Relaxed structures from a DFT study of these cases:
- the reaction Hf* + THF(g) → Hf(THF)* at a top Hf atom (originally bonded to 4 O and 3 Cl) on chlorinated monoclinic HfO2(-111), with 9.2 Cl per nm²
- the reaction Hf(THF)* + 4 Cl* → Hf vacancy + HfCl4(THF)(g) at a top Hf atom (originally bonded to 4 O and 3 Cl) on chlorinated monoclinic HfO2(-111), with 9.2 Cl per nm²
- the reaction Hf* + 4 Cl* → Hf vacancy + HfCl4(g) at a top Hf atom (originally bonded to 4 O and 3 Cl) on chlorinated monoclinic HfO2(-111), with 9.2 Cl per nm²
- the reaction Hf* + 4 Cl* + THF(g) → Hf vacancy + HfCl4(THF)(g) at a top Hf atom (originally bonded to 4 O and 3 Cl) on chlorinated monoclinic HfO2(-111), with 9.2 Cl per nm²
- a top Hf atom (originally bonded to 4 O and 3 Cl) carrying 1 THF on chlorinated monoclinic HfO2(-111), with 9.2 Cl per nm²

They can include metastable forms and reference structures, such as a clean host or a free molecule. Learned potentials proposed many of the starting structures, and made any amorphous part.

A slab (C4Cl24H8Hf36O61), relaxed in r2SCAN+rVV10 with the first 42 atoms held:
133
Lattice="11.8704 0 0 -4.9449 11.0328 0 0 0 30" pbc="T T F"
Cl 4.511 2.11 6
Cl -1.092 5.788 6.001
Cl 5.171 9.465 6
Cl -0.351 2.509 6.469
Cl 5.913 6.187 6.468
Cl 0.31 9.863 6.469
Cl 7.944 3.608 6.684
Cl 2.34 7.286 6.684
Cl -3.265 10.963 6.684
Cl 7.888 0.628 6.99
Cl 2.283 4.305 6.99
Cl -3.322 7.982 6.99
O 10.39 0.469 8.192
Hf 9.594 2.335 8.177
O 4.785 4.146 8.191
Hf 3.989 6.012 8.177
O -0.821 7.824 8.192
Hf -1.616 9.69 8.177
Hf 3.752 2.41 8.281
Hf -1.853 6.087 8.281
Hf 4.413 9.765 8.281
O 4.139 0.48 8.472
O -1.466 4.158 8.473
O 4.799 7.835 8.473
Hf 6.124 0.074 8.667
Hf 0.519 3.752 8.666
Hf 6.784 7.429 8.666
O 1.78 2.051 8.759
O 8.045 5.729 8.76
O 2.44 9.406 8.759
Hf 0.452 0.42 8.874
Hf 6.717 4.098 8.874
Hf 1.112 7.775 8.874
O 5.896 2.092 9.122
O 0.29 5.77 9.121
O 6.556 9.447 9.121
O -0.585 2.196 9.509
O 5.681 5.873 9.509
O 0.076 9.551 9.509
O 8.383 2.891 9.671
O 2.777 6.569 9.671
O -2.828 10.246 9.671
O 3.766 2.918 10.351
O -1.872 6.598 10.416
O 4.45 10.291 10.416
O 6.629 0.184 10.732
O 0.997 3.867 10.729
O 7.283 7.555 10.764
O 0.229 0.268 10.997
O 6.49 3.971 10.969
O 0.888 7.653 10.993
Hf 5.473 1.999 11.224
Hf -0.201 5.715 11.287
Hf 6.103 9.372 11.309
O 4.843 7.765 11.399
O 4.21 0.402 11.484
O -1.424 4.083 11.492
Hf -0.273 2.291 11.601
Hf 5.989 5.971 11.562
Hf 0.388 9.652 11.642
Hf 8.505 3.493 11.731
Hf 2.92 7.19 11.708
Hf -2.675 10.814 11.68
O 4.055 5.372 11.839
O -1.552 9.04 11.834
O 9.681 1.69 11.882
Hf 2.785 3.772 11.9
Hf 8.406 0.087 11.979
Hf -2.788 7.404 12.051
O 1.779 1.816 12.273
O 2.446 9.213 12.277
O 7.943 5.521 12.37
O 7.232 1.936 12.458
O 1.593 5.601 12.473
O -3.954 9.273 12.579
O 4.489 2.848 12.778
O -1.105 6.534 12.921
O 5.157 10.144 12.966
O -0.114 2.808 13.588
O 0.5 10.042 13.661
O 8.839 3.587 13.84
O 3.068 7.297 13.781
O -2.319 11.004 13.801
Cl 5.774 6.714 13.939
O 2.525 3.742 14.02
O 8.042 0.023 14.106
O -3.2 7.327 14.23
Hf 1.529 1.712 14.403
Hf 2.197 9.039 14.432
O 6.45 3.829 14.547
Hf 1.936 5.729 14.531
O 0.221 0.139 14.596
Hf 7.813 5.371 14.628
Hf 7.61 2.01 14.669
Hf 4.546 3.148 14.721
Hf -3.429 9.378 14.661
O 5.65 1.403 14.854
Hf -1.259 3.541 15.048
O 0.132 5.119 15.006
O 0.913 7.524 14.961
O -1.467 8.956 14.965
Hf 5.134 10.734 14.952
O 9.713 1.647 15.123
Hf -1.084 6.933 15.104
Hf -0.686 10.913 15.136
O 3.287 1.735 15.452
O -2.265 5.229 15.507
O 3.717 9.302 15.834
Cl 6.533 8.774 16.068
Cl 3.767 5.086 16.212
Cl 0.471 2.606 16.617
Cl 1.043 10.072 16.767
Cl 7.053 5.762 16.882
Cl -2.648 10.539 16.896
Cl 7.585 2.416 17.045
Cl -1.164 7.178 17.491
Cl 10.068 0.183 17.611
Hf 3.565 9.286 17.867
Cl 2.352 7.276 18.051
H 5.08 6.293 18.598
H 6.765 9.669 18.687
H 7.819 7.507 18.82
O 5.175 8.341 18.923
C 5.122 6.942 19.468
C 6.409 8.991 19.452
C 7.334 7.84 19.738
Cl 2.632 10.394 19.716
H 4.207 6.868 20.048
H 6.789 5.766 20.159
C 6.39 6.772 20.283
H 6.105 9.543 20.344
H 8.106 8.125 20.452
H 6.189 6.94 21.342

A molecule (C4Cl4H8HfO), relaxed in r2SCAN+rVV10:
18
C4Cl4H8HfO
Hf 0.482 1.297 2.184
Cl 0.587 2.193 4.335
Cl -1.16 -0.318 2.652
Cl -0.158 3.254 1.076
Cl 2.709 0.601 2.047
O 0.325 0.384 0.103
C 0.92 -0.907 -0.255
C 0.281 -1.266 -1.578
C -1.133 -0.717 -1.404
C -0.883 0.603 -0.705
H 1.996 -0.763 -0.286
H 0.663 -1.622 0.532
H 0.793 -0.762 -2.4
H 0.306 -2.34 -1.761
H -1.721 -1.378 -0.764
H -1.664 -0.581 -2.345
H -1.687 0.905 -0.036
H -0.656 1.417 -1.394
